Relaxed structures: I-42d CuAlTe2(103) on R-3 CaSnF6(01-12)

2 cells of CuAlTe2(103) on 4 of CaSnF6(01-12), with [010] along [01-1-1]; the film is strained by −2.1% and −4.4% in the plane and +2.7% along its normal. The learned potential PET-MAD placed the film on the substrate, for up to three pairs of terminations. DFT then relaxed up to 6 Å on each side of the interface, with the rest of the substrate held and the rest of the film rigid, and the same atoms of each slab alone.

The interface (24 Al, 20 Ca, 24 Cu, 120 F, 20 Sn and 48 Te atoms), relaxed in r2SCAN+rVV10:
256
Lattice="0 5.8886 0 -20.7052 0 0 0 0 53.76" pbc="T T F"
F -17.192 5.85 6.921
F -12.015 5.85 6.921
F -6.839 5.85 6.921
F -1.663 5.85 6.921
F -18.943 3.859 8.038
F -13.766 3.859 8.038
F -8.59 3.859 8.038
F -3.414 3.859 8.038
F -19.674 0.696 8.102
F -14.498 0.696 8.102
F -9.321 0.696 8.102
F -4.145 0.696 8.102
Sn -18.057 5.557 8.609
Sn -12.881 5.557 8.609
Sn -7.704 5.557 8.609
Sn -2.528 5.557 8.609
Ca -20.64 2.577 8.725
Ca -15.464 2.577 8.725
Ca -10.288 2.577 8.725
Ca -5.112 2.577 8.725
F -16.521 4.454 9.231
F -11.345 4.454 9.231
F -6.168 4.454 9.231
F -0.992 4.454 9.231
F -17.266 1.381 9.265
F -12.09 1.381 9.265
F -6.913 1.381 9.265
F -1.737 1.381 9.265
F -18.82 5.275 10.42
F -13.644 5.275 10.42
F -8.467 5.275 10.42
F -3.291 5.275 10.42
F -19.892 2.3 10.776
F -14.715 2.3 10.776
F -9.539 2.3 10.776
F -4.363 2.3 10.776
F -16.328 0.304 11.959
F -11.152 0.304 11.959
F -5.976 0.304 11.959
F -0.799 0.304 11.959
F -17.114 3.021 11.967
F -11.938 3.021 11.967
F -6.762 3.021 11.967
F -1.585 3.021 11.967
Sn -15.529 2.008 12.552
Sn -10.353 2.008 12.552
Sn -5.176 2.008 12.552
Sn 0 2.008 12.552
Ca -18.117 4.952 12.552
Ca -12.941 4.952 12.552
Ca -7.765 4.952 12.552
Ca -2.588 4.952 12.552
F -19.11 0.998 13.142
F -13.934 0.998 13.142
F -8.758 0.998 13.142
F -3.581 0.998 13.142
F -19.904 3.715 13.147
F -14.728 3.715 13.147
F -9.552 3.715 13.147
F -4.375 3.715 13.147
F -16.323 1.703 14.337
F -11.147 1.703 14.337
F -5.97 1.703 14.337
F -0.794 1.703 14.337
F -17.323 4.588 14.629
F -12.147 4.588 14.629
F -6.971 4.588 14.629
F -1.794 4.588 14.629
F -18.918 2.576 15.819
F -13.742 2.576 15.819
F -8.566 2.576 15.819
F -3.389 2.576 15.819
F -19.712 5.292 15.825
F -14.536 5.292 15.825
F -9.36 5.292 15.825
F -4.183 5.292 15.825
Ca -15.529 1.338 16.415
Ca -10.353 1.338 16.415
Ca -5.176 1.338 16.415
Ca 0 1.338 16.415
Sn -18.117 4.283 16.415
Sn -12.941 4.283 16.415
Sn -7.765 4.283 16.415
Sn -2.588 4.283 16.415
F -17.316 0.101 17.01
F -12.14 0.101 17.01
F -6.963 0.101 17.01
F -1.787 0.101 17.01
F -16.522 3.274 17.004
F -11.346 3.274 17.004
F -6.169 3.274 17.004
F -0.993 3.274 17.004
F -18.911 3.978 18.2
F -13.735 3.978 18.2
F -8.558 3.978 18.2
F -3.382 3.978 18.2
F -19.911 0.974 18.492
F -14.735 0.974 18.492
F -9.559 0.974 18.492
F -4.382 0.974 18.492
F -17.124 1.678 19.688
F -11.948 1.678 19.688
F -6.771 1.678 19.688
F -1.595 1.678 19.688
F -16.33 4.851 19.682
F -11.154 4.851 19.682
F -5.978 4.851 19.682
F -0.801 4.851 19.682
Sn -15.529 0.669 20.277
Sn -10.353 0.669 20.277
Sn -5.176 0.669 20.277
Sn 0 0.669 20.277
Ca -18.117 3.614 20.277
Ca -12.941 3.614 20.277
Ca -7.765 3.614 20.277
Ca -2.588 3.614 20.277
F -9.594 2.412 20.801
F -4.425 2.427 20.777
F -8.736 5.575 20.798
F -3.578 5.552 20.822
F -19.896 2.368 20.877
F -14.728 2.363 20.889
F -19.118 5.545 20.875
F -13.95 5.542 20.884
F -16.274 0.378 22.082
F -11.104 0.409 22.091
F -5.906 0.418 22.091
F -0.779 0.415 22.058
F -17.435 3.246 22.313
F -1.929 3.62 22.424
F -12.47 3.313 22.496
F -7.093 3.493 22.565
F -3.378 1.408 23.02
F -8.736 1.461 23.349
F -9.456 4.192 23.355
F -19.853 3.982 23.715
F -19.051 1.36 23.752
F -4.325 4.078 23.788
Ca -5.018 0.316 24.148
F -13.798 1.409 24.131
Sn -2.737 2.95 24.106
Sn -18.177 3.068 24.117
Ca -0.22 0.005 24.171
Ca -15.616 0.145 24.205
F -14.605 4.059 24.157
Ca -10.24 0.135 24.251
Sn -8.015 3.064 24.277
Sn -12.901 3.128 24.396
F -1.065 2.025 24.514
F -16.513 2.124 24.537
F -17.431 4.854 24.464
F -6.352 2.004 24.701
F -11.324 2.05 24.773
F -12.135 4.877 24.785
F -1.978 4.59 24.94
F -6.905 5.07 25.01
F -3.631 1.833 25.463
F -8.556 0.722 25.947
F -18.279 3.105 26.148
F -13.366 3.016 26.449
Te -9.44 3.629 26.67
Al -7.57 5.419 26.758
Te -20.029 0.454 27.039
Te -5.42 3.846 27.314
Te -15.773 0.646 27.467
Al -18.091 1.935 27.506
Al -13.695 2.136 27.994
Te -11.628 0.602 28.269
Te -1.491 3.422 28.396
Cu -9.726 2.246 28.845
Al -3.679 4.605 28.968
Cu -20.293 4.923 29.091
Te -7.628 0.871 29.169
Te -18.108 3.687 29.42
Cu -5.666 2.583 29.533
Cu -16.072 5.204 29.648
Te -14.126 3.634 30.109
Te -3.903 0.863 30.335
Al -12.092 5.223 30.52
Al -1.675 2.175 30.633
Te -10.08 3.635 30.957
Te -20.415 0.599 31.072
Al -8.09 5.299 31.318
Al -18.409 2.182 31.49
Te -16.341 0.67 31.819
Te -6.106 3.693 31.826
Cu -14.432 2.285 32.28
Cu -4.12 5.177 32.321
Te -12.437 0.762 32.717
Te -2.084 3.707 32.717
Cu -10.454 2.279 33.147
Cu -0.101 5.223 33.147
Te -8.525 0.699 33.592
Te -18.878 3.644 33.592
Al -6.5 2.246 33.993
Al -16.852 5.19 33.993
Te -4.505 0.661 34.425
Te -14.858 3.605 34.425
Al -2.501 2.24 34.844
Al -12.854 5.185 34.844
Te -0.461 0.717 35.257
Te -10.813 3.661 35.257
Cu -19.222 2.271 35.713
Cu -8.869 5.215 35.713
Te -17.233 0.762 36.13
Te -6.88 3.707 36.13
Cu -15.25 2.279 36.56
Cu -4.897 5.223 36.56
Te -13.322 0.699 37.005
Te -2.969 3.644 37.005
Al -11.296 2.246 37.406
Al -0.943 5.19 37.406
Te -9.302 0.661 37.838
Te -19.654 3.605 37.838
Al -7.297 2.24 38.257
Al -17.65 5.185 38.257
Te -5.257 0.717 38.67
Te -15.609 3.661 38.67
Cu -3.313 2.271 39.126
Cu -13.665 5.215 39.126
Te -1.324 0.762 39.543
Te -11.676 3.707 39.543
Cu -20.046 2.279 39.973
Cu -9.694 5.223 39.973
Te -18.118 0.699 40.418
Te -7.765 3.644 40.418
Al -16.092 2.246 40.819
Al -5.739 5.19 40.819
Te -14.098 0.661 41.251
Te -3.745 3.605 41.251
Al -12.073 2.251 41.676
Al -1.72 5.195 41.676
Te -10.003 0.714 42.08
Te -20.356 3.658 42.08
Cu -8.161 2.407 42.75
Cu -18.514 5.351 42.75
Te -6.102 0.765 42.929
Te -16.455 3.709 42.929
Cu -4.285 2.569 43.547
Cu -14.638 5.514 43.547
Te -2.204 0.824 43.737
Te -12.557 3.768 43.737
Al -16.42 1.452 44.215
Al -6.067 4.396 44.215
Cu -10.306 2.007 44.41
Al -0.056 2.265 44.363
Cu -20.658 4.952 44.41
Al -10.409 5.21 44.363
Te -18.756 0.701 45.013
Te -8.404 3.646 45.013
Cu -12.632 1.714 45.213
Cu -2.279 4.658 45.213
Te -14.777 0.597 45.9
Te -4.424 3.541 45.9
Te -10.777 0.609 46.523
Te -0.425 3.554 46.523

The strained slab of I-42d CuAlTe2(103) alone (24 Al, 24 Cu and 48 Te atoms), relaxed in r2SCAN+rVV10:
96
Lattice="0 5.8886 0 -20.7052 0 0 0 0 33.6" pbc="T T F"
Te -20.034 0.691 6.713
Te -9.683 3.635 6.713
Te -15.854 0.7 7.619
Te -5.503 3.645 7.619
Al -18.264 1.583 8.146
Al -7.914 4.526 8.146
Te -11.751 0.784 8.729
Te -1.397 3.727 8.73
Cu -9.762 2.597 9.016
Cu -20.113 5.542 9.016
Al -14.063 1.785 9.076
Al -3.71 4.727 9.078
Te -7.868 0.828 9.608
Te -18.221 3.773 9.608
Cu -5.84 2.476 9.884
Cu -16.192 5.42 9.884
Te -3.959 0.887 10.61
Te -14.311 3.832 10.61
Al -1.766 2.322 10.888
Al -12.119 5.267 10.887
Te -20.512 0.693 11.34
Te -10.16 3.637 11.34
Al -18.562 2.357 11.763
Al -8.21 5.302 11.763
Te -16.534 0.775 12.142
Te -6.182 3.72 12.142
Cu -14.573 2.314 12.646
Cu -4.22 5.259 12.646
Te -12.549 0.829 13.06
Te -2.196 3.774 13.06
Cu -10.566 2.346 13.489
Cu -0.213 5.29 13.489
Te -8.637 0.766 13.934
Te -18.99 3.71 13.934
Al -6.612 2.313 14.336
Al -16.964 5.257 14.336
Te -4.618 0.728 14.768
Te -14.97 3.672 14.768
Al -2.613 2.307 15.186
Al -12.966 5.252 15.186
Te -0.573 0.784 15.6
Te -10.925 3.728 15.6
Cu -19.334 2.338 16.055
Cu -8.981 5.282 16.055
Te -17.345 0.829 16.473
Te -6.992 3.774 16.473
Cu -15.362 2.346 16.902
Cu -5.01 5.29 16.902
Te -13.434 0.766 17.347
Te -3.081 3.71 17.347
Al -11.408 2.313 17.749
Al -1.055 5.257 17.749
Te -9.414 0.728 18.181
Te -19.767 3.672 18.181
Al -7.409 2.307 18.599
Al -17.762 5.252 18.599
Te -5.369 0.784 19.013
Te -15.722 3.728 19.013
Cu -3.425 2.338 19.468
Cu -13.777 5.282 19.468
Te -1.436 0.829 19.886
Te -11.789 3.774 19.886
Cu -20.159 2.346 20.315
Cu -9.806 5.29 20.315
Te -18.23 0.766 20.76
Te -7.877 3.71 20.76
Al -16.204 2.313 21.162
Al -5.851 5.257 21.162
Te -14.21 0.728 21.594
Te -3.857 3.672 21.594
Al -12.185 2.317 22.018
Al -1.832 5.262 22.018
Te -10.115 0.78 22.422
Te -20.468 3.725 22.422
Cu -8.273 2.474 23.093
Cu -18.626 5.418 23.093
Te -6.214 0.832 23.272
Te -16.567 3.776 23.272
Cu -4.397 2.636 23.89
Cu -14.75 5.58 23.89
Te -2.316 0.891 24.08
Te -12.669 3.835 24.08
Al -16.532 1.519 24.558
Al -6.179 4.463 24.558
Al -0.168 2.332 24.705
Al -10.521 5.276 24.705
Cu -10.418 2.074 24.753
Cu -0.065 5.018 24.753
Te -18.869 0.768 25.355
Te -8.516 3.712 25.355
Cu -12.744 1.781 25.556
Cu -2.391 4.725 25.556
Te -14.889 0.663 26.242
Te -4.536 3.608 26.242
Te -10.889 0.676 26.865
Te -0.537 3.62 26.865

The interface (24 Al, 20 Ca, 24 Cu, 120 F, 20 Sn and 48 Te atoms), relaxed in r2SCAN+rVV10:
256
Lattice="0 5.8886 0 -20.7052 0 0 0 0 53.76" pbc="T T F"
F -17.192 5.85 6.771
F -12.015 5.85 6.771
F -6.839 5.85 6.771
F -1.663 5.85 6.771
F -18.943 3.859 7.888
F -13.766 3.859 7.888
F -8.59 3.859 7.888
F -3.414 3.859 7.888
F -19.674 0.696 7.952
F -14.498 0.696 7.952
F -9.321 0.696 7.952
F -4.145 0.696 7.952
Sn -18.057 5.557 8.459
Sn -12.881 5.557 8.459
Sn -7.704 5.557 8.459
Sn -2.528 5.557 8.459
Ca -20.64 2.577 8.575
Ca -15.464 2.577 8.575
Ca -10.288 2.577 8.575
Ca -5.112 2.577 8.575
F -17.266 1.381 9.115
F -12.09 1.381 9.115
F -6.913 1.381 9.115
F -1.737 1.381 9.115
F -16.521 4.454 9.08
F -11.345 4.454 9.08
F -6.168 4.454 9.08
F -0.992 4.454 9.08
F -18.82 5.275 10.269
F -13.644 5.275 10.269
F -8.467 5.275 10.269
F -3.291 5.275 10.269
F -19.892 2.3 10.626
F -14.715 2.3 10.626
F -9.539 2.3 10.626
F -4.363 2.3 10.626
F -16.328 0.304 11.809
F -11.152 0.304 11.809
F -5.976 0.304 11.809
F -0.799 0.304 11.809
F -17.114 3.021 11.817
F -11.938 3.021 11.817
F -6.762 3.021 11.817
F -1.585 3.021 11.817
Sn -15.529 2.008 12.402
Sn -10.353 2.008 12.402
Sn -5.176 2.008 12.402
Sn 0 2.008 12.402
Ca -18.117 4.952 12.402
Ca -12.941 4.952 12.402
Ca -7.765 4.952 12.402
Ca -2.588 4.952 12.402
F -19.11 0.998 12.991
F -13.934 0.998 12.991
F -8.758 0.998 12.991
F -3.581 0.998 12.991
F -19.904 3.715 12.997
F -14.728 3.715 12.997
F -9.552 3.715 12.997
F -4.375 3.715 12.997
F -16.323 1.703 14.187
F -11.147 1.703 14.187
F -5.97 1.703 14.187
F -0.794 1.703 14.187
F -17.323 4.588 14.479
F -12.147 4.588 14.479
F -6.971 4.588 14.479
F -1.794 4.588 14.479
F -18.918 2.576 15.669
F -13.742 2.576 15.669
F -8.566 2.576 15.669
F -3.389 2.576 15.669
F -19.712 5.292 15.675
F -14.536 5.292 15.675
F -9.36 5.292 15.675
F -4.183 5.292 15.675
Ca -15.529 1.338 16.264
Ca -10.353 1.338 16.264
Ca -5.176 1.338 16.264
Ca 0 1.338 16.264
Sn -18.117 4.283 16.264
Sn -12.941 4.283 16.264
Sn -7.765 4.283 16.264
Sn -2.588 4.283 16.264
F -17.316 0.101 16.86
F -12.14 0.101 16.86
F -6.963 0.101 16.86
F -1.787 0.101 16.86
F -16.522 3.274 16.854
F -11.346 3.274 16.854
F -6.169 3.274 16.854
F -0.993 3.274 16.854
F -18.911 3.978 18.05
F -13.735 3.978 18.05
F -8.558 3.978 18.05
F -3.382 3.978 18.05
F -19.911 0.974 18.342
F -14.735 0.974 18.342
F -9.559 0.974 18.342
F -4.382 0.974 18.342
F -17.124 1.678 19.537
F -11.948 1.678 19.537
F -6.771 1.678 19.537
F -1.595 1.678 19.537
F -16.33 4.851 19.532
F -11.154 4.851 19.532
F -5.978 4.851 19.532
F -0.801 4.851 19.532
Sn -15.529 0.669 20.127
Sn -10.353 0.669 20.127
Sn -5.176 0.669 20.127
Sn 0 0.669 20.127
Ca -18.117 3.614 20.127
Ca -12.941 3.614 20.127
Ca -7.765 3.614 20.127
Ca -2.588 3.614 20.127
F -19.969 2.426 20.636
F -8.668 5.639 20.564
F -14.739 2.369 20.729
F -9.571 2.383 20.682
F -4.355 2.361 20.717
F -19.118 5.549 20.692
F -13.956 5.54 20.734
F -3.572 5.553 20.683
F -11.103 0.323 21.909
F -16.32 0.371 21.909
F -0.779 0.416 21.929
F -5.854 0.4 21.969
F -6.869 3.165 22.158
F -12.437 3.316 22.268
F -17.493 3.378 22.321
F -2.246 3.446 22.427
F -9.303 4.163 22.6
F -18.99 1.395 22.968
F -8.678 1.39 23.366
F -19.907 4.017 23.498
F -13.907 1.242 23.599
Sn -8.025 3.201 23.759
F -14.575 3.935 23.939
Ca -20.599 0.256 24.003
Ca -10.245 5.721 23.972
Ca -15.703 5.879 23.983
Sn -18.347 2.92 24.093
Sn -12.916 2.872 24.12
Ca -5.507 0.413 24.19
F -3.71 1.723 24.16
F -11.251 1.837 24.195
F -4.28 4.407 24.198
Sn -2.636 3.345 24.346
F -7.234 4.963 24.253
F -17.457 4.67 24.547
F -16.708 1.915 24.607
F -1.125 2.15 24.67
F -12.047 4.564 24.671
F -1.701 5.022 24.682
F -6.581 2.318 24.75
F -9.339 3.744 25.109
F -19.238 1.513 25.4
F -13.121 2.338 26.002
F -2.955 3.423 26.445
Te -9.251 1.032 26.836
Te -19.657 4.242 26.789
Cu -11.278 2.362 27.092
Te -15.585 4.157 27.25
Cu -19.627 0.844 27.46
Te -5.162 0.971 27.493
Cu -7.296 2.206 27.902
Cu -17.652 5.36 27.92
Al -3.324 2.646 28.016
Te -1.216 1.201 28.572
Te -11.662 4.178 28.705
Al -13.996 5.192 28.872
Al -20.037 2.947 28.996
Al -9.586 5.733 29.049
Te -17.831 1.503 29.43
Te -7.532 4.179 29.429
Cu -15.871 3.292 29.635
Cu -5.601 5.825 29.785
Te -3.622 4.225 30.173
Te -14.073 1.433 30.32
Cu -1.676 5.776 30.718
Cu -11.965 2.783 30.795
Te -10.004 1.274 31.204
Te -20.38 4.305 31.203
Al -18.328 5.849 31.533
Al -7.947 2.806 31.595
Te -5.94 1.21 31.976
Te -16.337 4.222 31.975
Al -3.961 2.841 32.418
Al -14.313 5.785 32.418
Te -1.92 1.317 32.831
Te -12.273 4.261 32.831
Cu -20.681 2.871 33.287
Cu -10.329 5.815 33.287
Te -18.692 1.363 33.704
Te -8.34 4.307 33.704
Cu -16.71 2.879 34.134
Cu -6.357 5.823 34.134
Te -14.781 1.299 34.579
Te -4.428 4.244 34.579
Al -12.755 2.846 34.98
Al -2.403 5.79 34.98
Te -10.761 1.261 35.412
Te -0.409 4.205 35.412
Al -8.757 2.841 35.831
Al -19.109 5.785 35.831
Te -6.716 1.317 36.244
Te -17.069 4.261 36.244
Cu -4.772 2.871 36.7
Cu -15.125 5.815 36.7
Te -2.783 1.363 37.117
Te -13.136 4.307 37.117
Cu -0.801 2.879 37.547
Cu -11.153 5.823 37.547
Te -19.577 1.299 37.992
Te -9.225 4.244 37.992
Al -17.552 2.846 38.393
Al -7.199 5.79 38.393
Te -15.558 1.261 38.825
Te -5.205 4.205 38.825
Al -13.553 2.841 39.244
Al -3.2 5.785 39.244
Te -11.513 1.317 39.657
Te -1.16 4.261 39.657
Cu -9.569 2.871 40.113
Cu -19.921 5.815 40.113
Te -7.58 1.363 40.53
Te -17.932 4.307 40.53
Cu -5.597 2.879 40.96
Cu -15.95 5.823 40.96
Te -3.623 1.326 41.425
Te -13.976 4.271 41.425
Al -1.582 2.884 41.807
Al -11.934 5.828 41.807
Te -20.329 1.241 42.246
Te -9.976 4.185 42.246
Al -18.372 2.865 42.708
Al -8.02 5.81 42.708
Te -16.179 1.44 42.996
Te -5.827 4.385 42.996
Cu -3.943 0.107 43.693
Cu -14.295 3.051 43.693
Te -12.288 1.359 43.953
Te -1.936 4.304 43.953
Al -6.107 2.344 44.535
Al -16.459 5.289 44.535
Cu -0.079 0.188 44.556
Cu -10.431 3.132 44.556
Te -8.401 1.317 44.86
Te -18.754 4.262 44.86
Al -1.929 2.149 45.458
Al -12.282 5.093 45.458
Te -4.32 1.239 45.982
Te -14.672 4.183 45.982
Te -0.118 1.257 46.845
Te -10.47 4.201 46.845

The strained slab of I-42d CuAlTe2(103) alone (24 Al, 24 Cu and 48 Te atoms), relaxed in r2SCAN+rVV10:
96
Lattice="0 5.8886 0 -20.7052 0 0 0 0 33.6" pbc="T T F"
Te -9.37 1.22 6.668
Te -19.723 4.163 6.667
Te -5.348 1.196 7.324
Te -15.702 4.143 7.323
Cu -7.507 2.335 7.97
Cu -17.862 5.281 7.969
Te -1.361 1.312 8.326
Te -11.715 4.255 8.328
Cu -9.927 2.449 8.815
Al -20.027 2.877 8.847
Cu -20.285 5.39 8.812
Al -9.675 5.821 8.846
Al -3.729 2.108 8.987
Al -14.082 5.056 8.985
Te -17.897 1.432 9.461
Te -7.545 4.375 9.461
Cu -5.518 0.234 9.678
Cu -15.87 3.179 9.677
Te -14.013 1.397 10.325
Te -3.661 4.34 10.324
Cu -11.898 2.942 10.555
Cu -1.547 5.887 10.553
Te -10.038 1.302 11.197
Te -20.391 4.248 11.196
Al -8 2.882 11.557
Al -18.352 5.827 11.557
Te -6.003 1.258 11.991
Te -16.356 4.202 11.991
Al -3.999 2.845 12.431
Al -14.352 5.789 12.431
Te -1.959 1.321 12.844
Te -12.312 4.265 12.844
Cu -0.015 2.875 13.3
Cu -10.368 5.819 13.3
Te -18.731 1.367 13.717
Te -8.379 4.311 13.717
Cu -16.749 2.883 14.147
Cu -6.396 5.827 14.147
Te -14.82 1.303 14.592
Te -4.467 4.248 14.592
Al -12.794 2.85 14.993
Al -2.442 5.794 14.993
Te -10.8 1.265 15.425
Te -0.448 4.21 15.425
Al -8.796 2.845 15.844
Al -19.148 5.789 15.844
Te -6.755 1.321 16.257
Te -17.108 4.265 16.257
Cu -4.811 2.875 16.713
Cu -15.164 5.819 16.713
Te -2.822 1.367 17.13
Te -13.175 4.311 17.13
Cu -0.84 2.883 17.56
Cu -11.192 5.827 17.56
Te -19.616 1.303 18.005
Te -9.264 4.248 18.005
Al -17.591 2.85 18.406
Al -7.238 5.794 18.406
Te -15.597 1.265 18.838
Te -5.244 4.21 18.838
Al -13.592 2.845 19.257
Al -3.239 5.789 19.257
Te -11.552 1.321 19.67
Te -1.199 4.265 19.67
Cu -9.607 2.875 20.126
Cu -19.96 5.819 20.126
Te -7.619 1.367 20.543
Te -17.971 4.311 20.543
Cu -5.636 2.883 20.973
Cu -15.989 5.827 20.973
Te -3.662 1.33 21.438
Te -14.014 4.275 21.438
Al -1.621 2.888 21.82
Al -11.973 5.832 21.82
Te -20.368 1.245 22.259
Te -10.015 4.189 22.259
Al -18.411 2.869 22.721
Al -8.059 5.814 22.721
Te -16.218 1.444 23.009
Te -5.866 4.389 23.009
Cu -3.981 0.111 23.706
Cu -14.334 3.055 23.706
Te -12.327 1.364 23.966
Te -1.975 4.308 23.966
Al -6.146 2.348 24.547
Al -16.498 5.293 24.547
Cu -0.117 0.192 24.569
Cu -10.47 3.136 24.569
Te -8.44 1.321 24.873
Te -18.793 4.266 24.873
Al -1.968 2.153 25.471
Al -12.321 5.097 25.471
Te -4.359 1.243 25.995
Te -14.711 4.187 25.995
Te -0.157 1.261 26.858
Te -10.509 4.205 26.858
